Relaxed surfaces of NdCoAsO (P4/nmm)

Miller indices refer to the conventional cell with roughly a = 4.1 Å, c = 8.1 Å. A slab's termination, or an adsorbate's site, needn't be the most stable one. Unless it was free, the lattice is the bulk crystal's, which may come from another functional.

A (001) slab (8 As, 8 Co, 8 Nd and 8 O atoms, net moment 5.8 μB), relaxed in r2SCAN with the first 14 atoms held:
32
Lattice="4.0036 0 0 0 8.0071 0 0 0 30.2641" pbc="T T F"
As 3.003 3.003 11.931
As 3.003 7.006 11.931
Co 3.003 1.001 13.086
Co 1.001 3.003 13.086
Co 3.003 5.004 13.086
Co 1.001 7.006 13.086
As 1.001 1.001 14.242
As 1.001 5.004 14.242
Nd 3.003 3.003 16.022
Nd 3.003 7.006 16.022
O 3.003 1.001 17.217
O 1.001 3.003 17.217
O 3.003 5.004 17.217
O 1.001 7.006 17.217
Nd 3.003 3.003 7.95
Nd 3.003 7.007 7.95
O 3.003 1.001 9.007
O 1.001 3.003 9.007
O 3.003 5.005 9.007
O 1.001 7.007 9.007
Nd 1.001 1.001 10.33
Nd 1.001 5.005 10.33
Nd 1.001 1.001 18.418
Nd 1.001 5.004 18.418
As 3.002 3.004 20.194
As 3.003 7.007 20.194
Co 3.003 1.002 21.353
Co 1.001 3.005 21.351
Co 3.003 5.005 21.353
Co 1.001 7.009 21.351
As 1.001 1.004 22.484
As 1.001 5.008 22.484

A (103) slab (10 As, 10 Co, 10 Nd and 10 O atoms, net moment 8.4 μB), relaxed in r2SCAN:
40
Lattice="4.0036 0 0 0 14.5781 0 0 0 26.0956" pbc="T T F"
As 3.003 12.839 7.541
O 1.001 3.072 7.858
Nd 1.001 0.762 8.181
Co 3.003 10.736 8.198
Nd 3.003 3.743 8.79
O 3.003 1.493 9.087
As 1.001 6.314 9.104
Co 1.001 8.562 9.321
Co 3.003 7.008 10.114
As 3.003 9.378 10.085
O 1.001 14.5 10.29
Nd 1.001 12.166 10.354
Nd 3.003 0.575 11.266
Co 1.001 5.487 11.263
O 3.003 12.845 11.388
As 1.001 3.177 11.511
As 3.003 6.137 12.238
Co 3.003 3.85 12.452
O 1.001 11.154 12.467
Nd 1.001 8.83 12.634
Nd 3.003 11.814 13.461
Co 1.001 2.217 13.643
O 3.003 9.491 13.629
As 1.001 14.508 13.857
As 3.003 2.89 14.585
O 1.001 7.8 14.708
Co 3.003 0.58 14.832
Nd 1.001 5.491 14.83
Nd 3.003 8.479 15.742
O 3.003 6.145 15.806
As 1.001 11.267 16.011
Co 1.001 13.637 15.981
Co 3.003 12.083 16.775
O 1.001 4.574 17.008
As 3.003 14.331 16.992
Nd 1.001 2.324 17.306
Nd 3.003 5.305 17.914
Co 1.001 9.909 17.897
O 3.003 2.994 18.237
As 1.001 7.806 18.555

A (102) slab (16 As, 16 Co, 16 Nd and 16 O atoms, net moment 7.8 μB), relaxed in r2SCAN:
64
Lattice="8.0071 0 0 4.0036 11.5056 0 0 0 25.5824" pbc="T T F"
O 7.002 10.685 7.719
O 11.005 10.685 7.719
Co 2.998 5.008 8.08
Co 7.002 5.008 8.08
As 2.998 7.247 8.315
As 7.002 7.247 8.315
Nd 2.998 1.374 8.458
Nd 7.002 1.374 8.458
As 5 3.983 8.493
As 9.003 3.983 8.493
Nd 5 9.836 8.523
Nd 9.003 9.836 8.523
Co 5 6.312 9.148
Co 9.003 6.312 9.148
O 0.996 0.524 9.193
O 5 0.524 9.193
Co 2.998 7.666 10.573
Co 7.002 7.666 10.573
O 2.998 1.847 10.672
O 7.002 1.847 10.672
Nd 2.998 4.132 11.212
Nd 7.002 4.132 11.212
As 7.002 9.901 11.232
As 11.005 9.901 11.232
As 5 6.837 11.39
As 9.003 6.837 11.39
Nd 0.996 1.009 11.52
Nd 5 1.009 11.52
Co 5 9.051 12.028
Co 9.003 9.051 12.028
O 5 3.269 12.071
O 9.003 3.269 12.071
O 2.998 4.722 13.462
O 7.002 4.722 13.462
Co 7.002 10.446 13.505
Co 11.005 10.446 13.505
Nd 2.998 6.983 14.013
Nd 7.002 6.983 14.013
As 2.998 1.154 14.144
As 7.002 1.154 14.144
Nd 5 3.859 14.321
Nd 9.003 3.859 14.321
As 5 9.596 14.301
As 9.003 9.596 14.301
O 5 6.144 14.861
O 9.003 6.144 14.861
Co 0.996 0.326 14.96
Co 5 0.326 14.96
O 2.998 7.468 16.34
O 7.002 7.468 16.34
Co 2.998 1.68 16.386
Co 7.002 1.68 16.386
As 2.998 4.008 17.041
As 7.002 4.008 17.041
Nd 7.002 9.661 17.01
Nd 11.005 9.661 17.01
Nd 5 6.618 17.075
Nd 9.003 6.618 17.075
As 0.996 0.744 17.218
As 5 0.744 17.218
Co 5 2.984 17.453
Co 9.003 2.984 17.453
O 5 8.811 17.814
O 9.003 8.811 17.814

A (101) slab (12 As, 12 Co, 12 Nd and 12 O atoms, net moment 8.2 μB), relaxed in r2SCAN with the first 16 atoms held:
48
Lattice="4.0036 0 0 0 18.3622 0 0 0 25.535" pbc="T T F"
As 1.001 4.213 11.363
As 1.001 13.394 11.363
O 1.001 0.662 11.867
Co 3.003 5.253 11.867
O 1.001 9.844 11.867
Co 3.003 14.434 11.867
Nd 3.003 1.738 12.388
Nd 3.003 10.919 12.388
Nd 1.001 7.895 13.147
Nd 1.001 17.076 13.147
Co 1.001 4.38 13.668
O 3.003 8.971 13.668
Co 1.001 13.561 13.668
O 3.003 18.152 13.668
As 3.003 5.42 14.172
As 3.003 14.601 14.172
As 1.001 6.031 7.776
As 1.001 15.212 7.776
O 1.001 2.437 8.254
O 1.001 11.618 8.254
Co 3.003 6.778 8.511
Co 3.003 15.959 8.511
Nd 3.003 3.472 8.753
Nd 3.003 12.653 8.753
Nd 1.001 0.511 9.535
Nd 1.001 9.692 9.535
O 3.003 1.533 10.027
O 3.003 10.715 10.027
Co 1.001 6.142 10.116
Co 1.001 15.323 10.116
As 3.003 7.217 10.695
As 3.003 16.398 10.695
As 1.001 2.416 14.839
As 1.001 11.597 14.839
Co 3.003 3.49 15.419
Co 3.003 12.671 15.419
O 1.001 8.099 15.508
O 1.001 17.28 15.508
Nd 3.003 9.122 16
Nd 3.003 18.303 16
Nd 1.001 6.161 16.782
Nd 1.001 15.342 16.782
Co 1.001 2.856 17.024
Co 1.001 12.038 17.024
O 3.003 7.195 17.281
O 3.003 16.376 17.281
As 3.003 3.601 17.758
As 3.003 12.782 17.758

A (101) slab (12 As, 12 Co, 12 Nd and 12 O atoms, net moment 11.7 μB), relaxed in r2SCAN with the first 18 atoms held:
48
Lattice="8.0071 0 0 0 9.1811 0 0 0 26.3286" pbc="T T F"
As 1.001 4.213 11.363
As 5.004 4.213 11.363
O 1.001 0.662 11.867
O 5.004 0.662 11.867
Co 3.003 5.253 11.867
Co 7.006 5.253 11.867
Nd 3.003 1.738 12.388
Nd 7.006 1.738 12.388
Nd 1.001 7.895 13.147
Nd 5.004 7.895 13.147
Co 1.001 4.38 13.668
Co 5.004 4.38 13.668
O 3.003 8.971 13.668
O 7.006 8.971 13.668
As 3.003 5.42 14.172
As 7.006 5.42 14.172
As 1.001 2.467 14.966
As 5.004 2.467 14.966
As 1.001 6.111 7.703
O 1.001 2.379 8.245
O 5.004 2.419 8.249
Co 3.155 6.512 8.533
Co 6.854 6.512 8.533
Nd 2.991 3.407 8.773
Nd 7.018 3.407 8.773
Nd 1.001 0.445 9.559
Nd 5.004 0.47 9.571
O 2.998 1.485 10.032
O 7.011 1.485 10.032
Co 5.004 6.127 9.987
Co 1.001 6.162 10.056
As 2.996 7.247 10.706
As 7.013 7.247 10.706
Co 3.014 3.534 15.464
Co 6.995 3.534 15.464
O 5.004 8.033 15.473
O 1.001 8.134 15.521
Nd 3.052 9.126 16.056
Nd 6.957 9.126 16.056
Nd 1.001 6.21 16.791
Nd 5.004 6.187 16.856
Co 1.001 3.123 17.055
Co 5.004 2.679 17.233
O 2.995 7.179 17.294
O 7.014 7.179 17.294
As 3.025 3.649 17.799
As 6.984 3.649 17.799
As 5.004 0.902 18.478

A (100) slab (6 As, 6 Co, 6 Nd and 6 O atoms, net moment 4 μB), relaxed in r2SCAN:
24
Lattice="4.0036 0 0 0 8.2622 0 0 0 25.5289" pbc="T T F"
O 1.001 3.754 7.655
As 3.003 7.176 7.717
Nd 3.003 2.729 7.869
Co 1.001 8.127 8.117
Nd 1.001 5.216 9.541
O 3.003 4.051 9.68
Co 3.003 8.247 9.819
As 1.001 1.19 9.921
O 1.001 4.164 11.702
Nd 3.003 2.956 11.793
As 3.003 7.061 11.77
Co 1.001 8.215 11.818
Co 3.003 0.047 13.711
Nd 1.001 5.307 13.736
As 1.001 1.201 13.759
O 3.003 4.098 13.826
As 3.003 7.072 15.608
Co 1.001 0.015 15.71
O 1.001 4.211 15.849
Nd 3.003 3.046 15.988
Co 3.003 0.135 17.412
Nd 1.001 5.533 17.66
As 1.001 1.086 17.812
O 3.003 4.508 17.874

A (110) slab (8 As, 8 Co, 8 Nd and 8 O atoms, net moment 10.3 μB), relaxed in r2SCAN with the first 12 atoms held:
32
Lattice="5.6619 0 0 0 8.2622 0 0 0 26.8438" pbc="T T F"
As 2.831 1.156 12.006
Nd 0 2.936 12.006
Nd 2.831 5.326 12.006
As 0 7.107 12.006
Co 1.415 0 13.422
Co 4.246 0 13.422
O 1.415 4.131 13.422
O 4.246 4.131 13.422
As 0 1.156 14.837
Nd 2.831 2.936 14.837
Nd 0 5.326 14.837
As 2.831 7.107 14.837
O 1.415 4.131 7.808
O 4.246 4.131 7.808
Nd 2.831 3.033 8.981
Nd 0 5.229 8.981
As 0 1.012 9.198
As 2.831 7.25 9.198
Co 1.415 0 10.609
Co 4.246 0 10.609
O 1.415 4.131 10.648
O 4.246 4.131 10.648
O 1.415 4.131 16.302
O 4.246 4.131 16.302
Co 1.415 0 16.36
Co 4.246 0 16.36
Nd 0 2.709 17.428
Nd 2.831 5.553 17.428
As 2.831 1.633 17.982
As 0 6.63 17.982
Co 1.415 0 18.769
Co 4.246 0 18.769

A (110) slab (8 As, 8 Co, 8 Nd and 8 O atoms, net moment 5.8 μB), relaxed in r2SCAN:
32
Lattice="5.6619 0 0 0 8.2622 0 0 0 26.8438" pbc="T T F"
As 2.831 7.23 7.743
Nd 0 5.566 7.994
O 1.335 4.253 9.088
O 4.327 4.253 9.088
Co 1.575 8.089 9.461
Co 4.087 8.089 9.461
Nd 0 3.002 10.455
Nd 2.831 5.254 10.461
As 2.831 1.228 10.723
As 0 7.084 10.725
O 1.404 4.1 11.966
O 4.258 4.1 11.966
Co 1.433 0.021 12.102
Co 4.229 0.021 12.102
As 0 1.24 13.427
Nd 2.831 2.997 13.434
Nd 0 5.265 13.409
As 2.831 7.022 13.417
Co 1.398 8.241 14.741
Co 4.264 8.241 14.741
O 1.427 4.163 14.877
O 4.235 4.163 14.877
As 2.831 1.178 16.119
As 0 7.034 16.12
Nd 0 3.009 16.383
Nd 2.831 5.26 16.388
Co 1.256 0.173 17.383
Co 4.405 0.173 17.383
O 1.496 4.01 17.755
O 4.166 4.01 17.755
Nd 2.831 2.696 18.85
As 0 1.032 19.101
